Relaxed surfaces of GdNi4In (F-43m)

Miller indices refer to the conventional cell with roughly a = 7.0 Å. A slab's termination, or an adsorbate's site, needn't be the most stable one. Unless it was free, the lattice is the bulk crystal's, which may come from another functional.

A (100) slab with Gd2In4 beyond the crystal's formula (Gd8In10Ni24, net moment 55.6 μB), relaxed in r2SCAN:
42
Lattice="7.011 0 0 0 7.011 0 0 0 29.402" pbc="T T F"
In 2.929 0.244 8.284
In 0.577 2.597 8.284
Gd 3.608 3.275 9.361
Gd 6.908 6.577 9.361
Ni 4.416 0.523 10.347
Ni 6.1 2.317 10.347
Ni 0.855 4.084 10.347
Ni 2.65 5.768 10.347
In 1.753 1.421 11.164
In 5.258 4.926 11.302
Ni 6.166 0.533 12.045
Ni 4.351 2.309 12.045
Ni 2.641 4.019 12.045
Ni 0.865 5.834 12.045
Gd 0.018 3.156 12.962
Gd 3.488 6.697 12.963
Ni 0.87 0.538 13.81
Ni 2.636 2.304 13.81
Ni 4.366 4.034 13.81
Ni 6.151 5.819 13.81
In 5.258 1.421 14.701
In 1.753 4.926 14.701
Ni 2.636 0.538 15.592
Ni 0.87 2.304 15.592
Ni 6.151 4.034 15.592
Ni 4.366 5.819 15.592
Gd 3.488 3.156 16.44
Gd 0.018 6.697 16.439
Ni 4.351 0.533 17.357
Ni 6.165 2.309 17.357
Ni 0.865 4.019 17.357
Ni 2.641 5.834 17.357
In 5.258 4.926 18.1
In 1.753 1.421 18.238
Ni 6.1 0.523 19.055
Ni 4.416 2.317 19.055
Ni 2.65 4.084 19.055
Ni 0.856 5.768 19.055
Gd 6.908 3.275 20.041
Gd 3.608 6.577 20.041
In 0.576 0.244 21.118
In 2.929 2.597 21.118

A (100) slab with GdIn7 beyond the crystal's formula (Gd6In12Ni20, net moment 41.3 μB), relaxed in r2SCAN:
38
Lattice="7.011 0 0 0 7.011 0 0 0 25.8965" pbc="T T F"
In 5.566 2.061 7.544
In 1.445 4.95 7.544
In 2.521 0.985 7.668
In 4.49 6.026 7.668
Ni 0.87 2.636 8.643
Ni 6.141 4.375 8.643
Gd 0 0 9.458
Gd 3.505 3.505 9.458
Ni 4.347 0.842 10.289
Ni 6.134 2.629 10.326
Ni 0.877 4.382 10.326
Ni 2.664 6.169 10.289
In 1.752 1.754 11.218
In 5.259 5.257 11.218
Ni 6.136 0.856 12.062
Ni 4.362 2.63 12.062
Ni 2.649 4.381 12.062
Ni 0.875 6.155 12.062
Gd 3.505 0 12.948
Gd 0 3.505 12.948
Ni 0.875 0.856 13.835
Ni 2.649 2.63 13.835
Ni 4.362 4.381 13.835
Ni 6.136 6.155 13.835
In 5.259 1.754 14.678
In 1.752 5.257 14.678
Ni 2.664 0.842 15.607
Ni 0.877 2.629 15.57
Ni 6.134 4.382 15.57
Ni 4.347 6.169 15.607
Gd 0 0 16.438
Gd 3.505 3.505 16.438
Ni 6.141 2.636 17.254
Ni 0.87 4.375 17.254
In 4.49 0.985 18.228
In 2.521 6.026 18.228
In 1.445 2.061 18.353
In 5.566 4.95 18.353

A (100) slab with GdIn2Ni2 beyond the crystal's formula (Gd4In5Ni14, net moment 27.4 μB), relaxed in r2SCAN:
23
Lattice="4.9575 0 0 0 4.9575 0 0 0 27.6309" pbc="T T F"
In 4.021 0.022 7.261
Ni 1.512 0.023 7.915
Gd 2.336 2.501 8.432
Ni 4.942 1.259 9.446
Ni 4.943 3.744 9.447
In 2.49 0.023 10.354
Ni 3.66 2.502 11.142
Ni 1.212 2.502 11.19
Gd 4.945 0.023 12.085
Ni 2.462 1.276 12.919
Ni 2.462 3.724 12.921
In 4.934 2.503 13.815
Ni 1.203 0.017 14.712
Ni 3.712 0.017 14.71
Gd 2.456 2.492 15.546
Ni 4.935 1.267 16.441
Ni 4.934 3.777 16.489
In 2.456 4.947 17.277
Ni 1.219 2.494 18.185
Ni 3.692 2.494 18.184
Gd 4.935 0.143 19.199
Ni 2.456 0.967 19.716
In 2.456 3.415 20.37

A (100) slab with Gd3In5 beyond the crystal's formula (Gd8In10Ni20, net moment 56.2 μB), relaxed in r2SCAN:
38
Lattice="7.011 0 0 0 7.011 0 0 0 25.8965" pbc="T T F"
Gd 3.177 3.834 7.581
Gd 0.328 6.683 7.581
In 4.272 0.767 7.877
In 6.244 2.739 7.877
Ni 0.877 4.382 8.69
Ni 2.629 6.134 8.69
In 1.753 1.753 9.506
In 5.258 5.258 9.506
Ni 6.182 0.829 10.128
Ni 4.334 2.677 10.128
Ni 2.646 4.365 10.342
Ni 0.859 6.152 10.342
Gd 3.53 0.024 11.245
Gd 6.987 3.481 11.245
Ni 0.851 0.878 12.053
Ni 2.655 2.627 12.053
Ni 4.384 4.356 12.053
Ni 6.133 6.16 12.053
In 5.258 1.753 12.948
In 1.753 5.258 12.948
Ni 2.655 0.878 13.844
Ni 0.851 2.627 13.844
Ni 6.133 4.356 13.844
Ni 4.384 6.16 13.844
Gd 6.987 0.024 14.651
Gd 3.53 3.481 14.651
Ni 0.859 4.365 15.555
Ni 2.646 6.152 15.555
Ni 4.334 0.829 15.768
Ni 6.182 2.677 15.768
In 1.753 1.753 16.39
In 5.258 5.258 16.39
Ni 2.629 4.382 17.207
Ni 0.877 6.134 17.207
In 6.244 0.767 18.019
In 4.272 2.739 18.019
Gd 0.328 3.834 18.315
Gd 3.177 6.683 18.315

A (100) slab with Gd3In3Ni2 beyond the crystal's formula (Gd8In8Ni22, net moment 54.6 μB), relaxed in r2SCAN:
38
Lattice="7.011 0 0 0 7.011 0 0 0 25.8965" pbc="T T F"
Gd 3.329 3.814 7.636
Gd 0.32 6.826 7.634
In 4.376 0.856 8.028
Ni 6.218 2.687 8.55
Ni 0.851 4.345 8.648
Ni 2.636 6.136 8.666
In 1.734 1.806 9.462
In 5.328 5.225 9.461
Ni 6.173 0.832 10.227
Ni 4.352 2.652 10.215
Ni 2.646 4.353 10.331
Ni 0.859 6.138 10.335
Gd 7.001 3.48 11.247
Gd 3.52 7.01 11.212
Ni 2.646 2.615 12.046
Ni 4.376 4.351 12.05
Ni 0.86 0.855 12.064
Ni 6.135 6.137 12.059
In 5.258 1.723 12.948
In 1.753 5.261 12.948
Ni 2.646 0.855 13.832
Ni 6.14 4.351 13.847
Ni 4.382 6.137 13.838
Ni 0.859 2.615 13.851
Gd 3.516 3.48 14.65
Gd 6.997 7.01 14.684
Ni 0.86 4.353 15.566
Ni 2.647 6.138 15.562
Ni 4.344 0.832 15.669
Ni 6.165 2.652 15.681
In 1.771 1.806 16.434
In 5.188 5.225 16.436
Ni 2.655 4.345 17.248
Ni 0.87 6.136 17.23
Ni 4.298 2.687 17.346
In 6.14 0.856 17.869
Gd 0.176 3.814 18.26
Gd 3.186 6.826 18.263

A (100) slab with Gd2In4Ni2 beyond the crystal's formula (Gd8In10Ni26, net moment 55.5 μB), relaxed in r2SCAN:
44
Lattice="7.011 0 0 0 7.011 0 0 0 29.402" pbc="T T F"
In 4.035 6.325 8.053
In 0.578 2.781 8.297
Ni 2.361 0.994 8.845
Gd 3.663 3.307 9.298
Gd 0.044 6.704 9.295
Ni 4.404 0.702 10.296
Ni 2.645 5.963 10.296
Ni 6.132 2.481 10.384
Ni 0.864 4.238 10.384
In 1.727 1.623 11.242
In 5.276 5.089 11.24
Ni 6.151 0.689 12.034
Ni 2.661 4.212 12.026
Ni 4.369 2.475 12.057
Ni 0.875 5.995 12.064
Gd 3.508 6.852 12.936
Gd 0.001 3.349 13.002
Ni 0.866 0.715 13.81
Ni 2.636 2.484 13.793
Ni 4.369 4.216 13.802
Ni 6.149 5.995 13.817
In 5.258 1.571 14.701
In 1.753 5.127 14.701
Ni 2.639 0.715 15.592
Ni 0.87 2.484 15.609
Ni 6.148 4.216 15.6
Ni 4.368 5.995 15.585
Gd 3.505 3.349 16.4
Gd 7.009 6.852 16.466
Ni 6.147 2.475 17.345
Ni 2.631 5.995 17.338
Ni 4.365 0.689 17.368
Ni 0.845 4.212 17.376
In 1.779 1.623 18.16
In 5.24 5.089 18.162
Ni 4.385 2.481 19.018
Ni 2.642 4.238 19.018
Ni 6.112 0.702 19.106
Ni 0.861 5.963 19.106
Gd 6.853 3.307 20.104
Gd 3.462 6.704 20.107
Ni 1.145 0.994 20.556
In 2.927 2.781 21.105
In 6.482 6.325 21.349

A (100) slab with GdIn5Ni2 beyond the crystal's formula (Gd6In10Ni22, net moment 40.5 μB), relaxed in r2SCAN:
38
Lattice="7.011 0 0 0 7.011 0 0 0 29.402" pbc="T T F"
In 0.412 6.15 8.95
Gd 3.38 3.675 9.506
In 4.62 0.723 9.76
Ni 2.644 6.135 10.35
Ni 6.038 2.809 10.377
Ni 0.921 4.198 10.469
In 1.342 1.504 10.762
In 5.364 5.27 11.272
Ni 6.104 0.87 12.096
Ni 4.357 2.695 12.075
Ni 2.671 4.419 12.126
Ni 0.838 6.146 12.075
Gd 3.421 0.106 12.86
Gd 0.073 3.438 12.977
Ni 0.856 0.862 13.842
Ni 2.655 2.659 13.823
Ni 4.38 4.396 13.823
Ni 6.13 6.149 13.83
In 5.258 1.714 14.701
In 1.753 5.321 14.701
Ni 2.65 0.862 15.56
Ni 0.851 2.659 15.579
Ni 6.137 4.396 15.579
Ni 4.387 6.149 15.572
Gd 3.432 3.438 16.425
Gd 0.084 0.106 16.542
Ni 4.413 0.87 17.306
Ni 6.159 2.695 17.327
Ni 0.834 4.419 17.276
Ni 2.668 6.146 17.327
In 5.153 5.27 18.13
In 2.164 1.504 18.64
Ni 2.584 4.198 18.933
Ni 4.478 2.809 19.025
Ni 0.861 6.135 19.052
In 5.896 0.723 19.642
Gd 0.125 3.675 19.896
In 3.094 6.15 20.452

A (100) slab with GdIn5Ni2 beyond the crystal's formula (Gd6In10Ni22, net moment 41 μB), relaxed in r2SCAN:
38
Lattice="7.011 0 0 0 7.011 0 0 0 25.8965" pbc="T T F"
In 1.289 4.869 7.404
In 5.57 2.046 7.557
In 2.712 0.788 8.001
Ni 0.891 2.593 8.617
Ni 6.131 4.351 8.697
Ni 4.502 6.112 8.715
Gd 3.489 3.598 9.374
Gd -0.001 6.981 9.424
Ni 4.36 0.917 10.313
Ni 6.162 2.613 10.337
Ni 0.901 4.364 10.325
Ni 2.645 6.186 10.313
In 1.766 1.782 11.185
In 5.258 5.26 11.226
Ni 6.136 0.875 12.079
Ni 4.365 2.683 12.053
Ni 2.641 4.406 12.066
Ni 0.856 6.158 12.055
Gd 3.505 0.042 12.948
Gd 0 3.509 12.948
Ni 0.875 0.875 13.818
Ni 2.646 2.683 13.844
Ni 4.37 4.406 13.83
Ni 6.155 6.158 13.842
In 5.245 1.782 14.711
In 1.753 5.26 14.67
Ni 2.651 0.917 15.584
Ni 0.849 2.613 15.56
Ni 6.11 4.364 15.572
Ni 4.366 6.186 15.584
Gd 3.522 3.598 16.523
Gd 0.001 6.981 16.472
Ni 0.88 4.351 17.199
Ni 2.509 6.112 17.181
Ni 6.12 2.593 17.28
In 4.299 0.788 17.896
In 1.441 2.046 18.34
In 5.722 4.869 18.492

A (100) slab with In3Ni2 beyond the crystal's formula (Gd3In6Ni14, net moment 19.4 μB), relaxed in r2SCAN:
23
Lattice="4.9575 0 0 0 4.9575 0 0 0 27.6676" pbc="T T F"
In 4.942 1.387 7.32
Ni 4.943 3.863 7.801
In 2.464 4.284 7.965
Ni 1.232 2.521 9.534
Ni 3.696 2.52 9.533
Gd 4.942 0.028 10.27
Ni 2.464 1.273 11.22
Ni 2.464 3.726 11.234
In 4.941 2.497 12.067
Ni 1.208 0.02 12.956
Ni 3.723 0.02 12.958
Gd 2.461 2.496 13.834
Ni 4.937 1.235 14.71
Ni 4.937 3.749 14.711
In 2.46 0.017 15.601
Ni 1.232 2.493 16.434
Ni 3.685 2.494 16.448
Gd 4.93 0.015 17.397
Ni 2.437 1.262 18.134
Ni 2.437 3.725 18.134
In 0.674 2.494 19.703
Ni 1.094 0.015 19.867
In 3.571 0.015 20.348

A (100) slab with In4 beyond the crystal's formula (Gd6In10Ni24, net moment 39.5 μB), relaxed in r2SCAN:
40
Lattice="7.011 0 0 0 7.011 0 0 0 29.402" pbc="T T F"
In 5.956 1.057 8.566
In 1.055 5.954 8.566
Gd 3.505 3.505 9.52
Ni 4.217 0.952 10.423
Ni 6.057 2.795 10.421
Ni 0.954 4.216 10.421
Ni 2.794 6.058 10.423
In 1.473 1.473 10.852
In 5.538 5.538 10.852
Ni 6.131 0.884 12.068
Ni 4.349 2.666 12.14
Ni 2.662 4.345 12.14
Ni 0.88 6.127 12.068
Gd 3.505 0 12.92
Gd 0 3.505 12.918
Ni 0.876 0.86 13.806
Ni 6.135 6.151 13.806
Ni 2.648 2.631 13.857
Ni 4.363 4.38 13.857
In 5.258 1.743 14.701
In 1.753 5.268 14.701
Ni 0.858 2.631 15.545
Ni 6.153 4.38 15.545
Ni 2.63 0.86 15.596
Ni 4.381 6.151 15.596
Gd 0 0 16.482
Gd 3.505 3.505 16.484
Ni 4.386 0.884 17.334
Ni 6.168 2.666 17.262
Ni 0.843 4.345 17.262
Ni 2.625 6.127 17.334
In 2.033 1.473 18.55
In 4.978 5.538 18.55
Ni 6.299 0.952 18.979
Ni 4.46 2.795 18.981
Ni 2.551 4.216 18.981
Ni 0.712 6.058 18.979
Gd 0 3.505 19.882
In 4.56 1.057 20.836
In 2.451 5.954 20.836
